Relaxed surfaces of GeAg3S4 (I-42m)

Miller indices refer to the conventional cell with roughly a = 5.7 Å, c = 10.9 Å. A slab's termination, or an adsorbate's site, needn't be the most stable one. Unless it was free, the lattice is the bulk crystal's, which may come from another functional.

A (001) slab (9 Ag, 3 Ge and 12 S atoms), relaxed in r2SCAN+rVV10:
24
Lattice="5.6328 0 0 0 5.6328 0 0 0 31.038" pbc="T T F"
Ag 0 2.816 8.38
S 4.182 1 8.624
S 1.451 4.633 8.624
Ag 2.816 2.816 9.75
Ge 0 0 9.973
S 1.266 1.343 11.261
S 4.366 4.289 11.261
Ag 2.816 0 12.651
Ag 0 2.816 12.791
S 4.083 1.51 14.231
S 1.55 4.123 14.231
Ag 0 0 15.519
Ge 2.816 2.816 15.519
S 1.55 1.51 16.807
S 4.083 4.123 16.807
Ag 0 2.816 18.247
Ag 2.816 0 18.387
S 4.366 1.343 19.777
S 1.266 4.289 19.777
Ge 0 0 21.065
Ag 2.816 2.816 21.288
S 1.451 1 22.414
S 4.182 4.633 22.414
Ag 0 2.816 22.658

A (001) slab (9 Ag, 3 Ge and 12 S atoms), relaxed in r2SCAN+rVV10 with the first 12 atoms held:
24
Lattice="5.6328 0 0 0 5.6328 0 0 0 29.7509" pbc="T T F"
S 4.102 1.531 11.459
S 1.531 4.102 11.459
Ag 0 0 12.746
Ge 2.816 2.816 12.746
S 1.531 1.531 14.033
S 4.102 4.102 14.033
Ag 2.816 0 15.519
Ag 0 2.816 15.519
S 4.347 1.285 17.005
S 1.285 4.347 17.005
Ge 0 0 18.292
Ag 2.816 2.816 18.292
Ge 4.752 0.888 7.637
S 1.268 1.094 8.324
Ag 2.502 3.141 8.262
S 4.548 4.376 8.334
Ag 0.113 2.71 9.952
Ag 2.914 5.524 9.952
S 1.273 1.272 19.597
S 4.361 4.36 19.597
Ag 0.001 2.816 21.109
Ag 2.817 5.632 21.109
S 3.528 2.104 22.269
S 2.106 3.527 22.269

A (112) slab (12 Ag, 4 Ge and 16 S atoms), relaxed in r2SCAN+rVV10 with the first 8 atoms held:
32
Lattice="6.8281 0 0 0 7.966 0 0 0 27.3406" pbc="T T F"
S 2.166 0 13.413
S 5.64 2.165 13.67
S 1.964 3.983 13.695
S 5.64 5.801 13.67
Ag 6.686 0 14.421
Ag 3.272 1.992 14.421
Ge 6.686 3.983 14.421
Ag 3.272 5.975 14.421
S 4.097 5.963 6.564
S 0.402 4.157 6.676
Ge 5.407 4.668 7.707
Ag 2.048 5.643 8.055
Ag 1.218 2.82 8.447
Ag 4.396 7.231 8.578
S 4.617 3.865 9.537
S 1.096 6.623 10.092
S 1.567 2.133 10.637
S 4.551 0.084 10.782
Ag 5.917 2.35 11.127
Ge 2.367 0.145 11.217
Ag 5.585 5.589 11.164
Ag 1.644 4.632 11.341
S 6.691 3.997 16.712
S 5.914 0.016 16.94
S 2.952 1.915 16.89
Ag 4.254 4.007 16.934
S 2.951 6.097 16.892
Ge 3.845 0.022 17.639
Ag 0.627 1.829 17.715
Ag 0.626 6.17 17.713
S 1.26 0.022 19.457
S 3.266 0.027 19.837

A (101) slab (9 Ag, 3 Ge and 12 S atoms), relaxed in r2SCAN+rVV10 with the first 10 atoms held:
24
Lattice="5.6328 0 0 -2.8164 6.2202 0 0 0 28.6847" pbc="T T F"
Ag 0 2.394 11.44
S 4.102 0.554 12.222
Ag 2.816 4.867 12.696
S 1.531 2.849 13.388
Ge 2.816 1.119 13.951
S -1.285 5.61 14.514
Ag 0 3.592 15.207
S 4.102 1.685 15.68
Ag 2.816 6.064 16.462
S 1.285 4.223 17.245
S -1.351 3.205 7.279
Ag -0.37 1.248 8.223
S 1.544 5.233 8.233
Ge 2.904 3.626 8.896
S 1.621 1.857 9.565
Ag 0.147 6.027 10.104
S -1.511 4.237 10.703
Ag 2.903 2.41 17.79
S 1.628 0.283 18.305
Ge 0.013 4.763 19.006
S -1.061 2.889 19.597
Ag -0.212 0.526 19.823
Ag 2.703 3.949 20.545
S 0.891 5.418 20.949

A (211) slab (15 Ag, 5 Ge and 20 S atoms), relaxed in r2SCAN+rVV10 with the first 16 atoms held:
40
Lattice="6.8281 0 0 -0.1422 10.4909 0 0 0 27.4211" pbc="T T F"
Ag 3.272 8.223 11.499
S 0.903 8.851 11.945
Ag 2.181 4.474 12.113
S 6.701 5.406 12.496
Ag 1.091 0.725 12.727
S 5.55 1.485 12.852
Ge 6.686 7.467 13.341
S 4.58 8.138 13.617
Ag 5.595 3.718 13.955
S 3.227 4.346 14.401
Ag 4.362 10.459 14.57
S 2.196 0.901 14.952
Ag 3.272 6.71 15.184
S 0.903 7.471 15.308
Ge 2.181 2.961 15.798
S 0.075 3.633 16.073
S 2 4.313 7.121
Ag 4.012 3.56 8.148
S 6.574 6.8 8.413
Ge 1.594 5.786 8.666
Ag 1.392 2.844 9.11
S 5.744 2.733 9.506
S 4.14 9.955 9.824
Ag 6.116 8.556 10.1
Ag 5.538 5.221 10.231
S 3.062 6.051 10.237
Ge 4.558 1.373 10.86
S 2.474 2.149 11.184
Ag 1.289 9.66 16.662
S 5.612 10.19 16.746
Ag 0.027 5.946 17.035
Ag 5.257 2.061 17.096
S 4.491 6.773 17.363
S 3.151 3.093 17.789
Ge 4.665 8.844 18.281
Ag 2.696 5.521 18.367
S 2.636 9.638 18.777
Ag 1.239 7.704 19.163
S 0.568 5.488 19.396
S 6.001 8.764 20.01
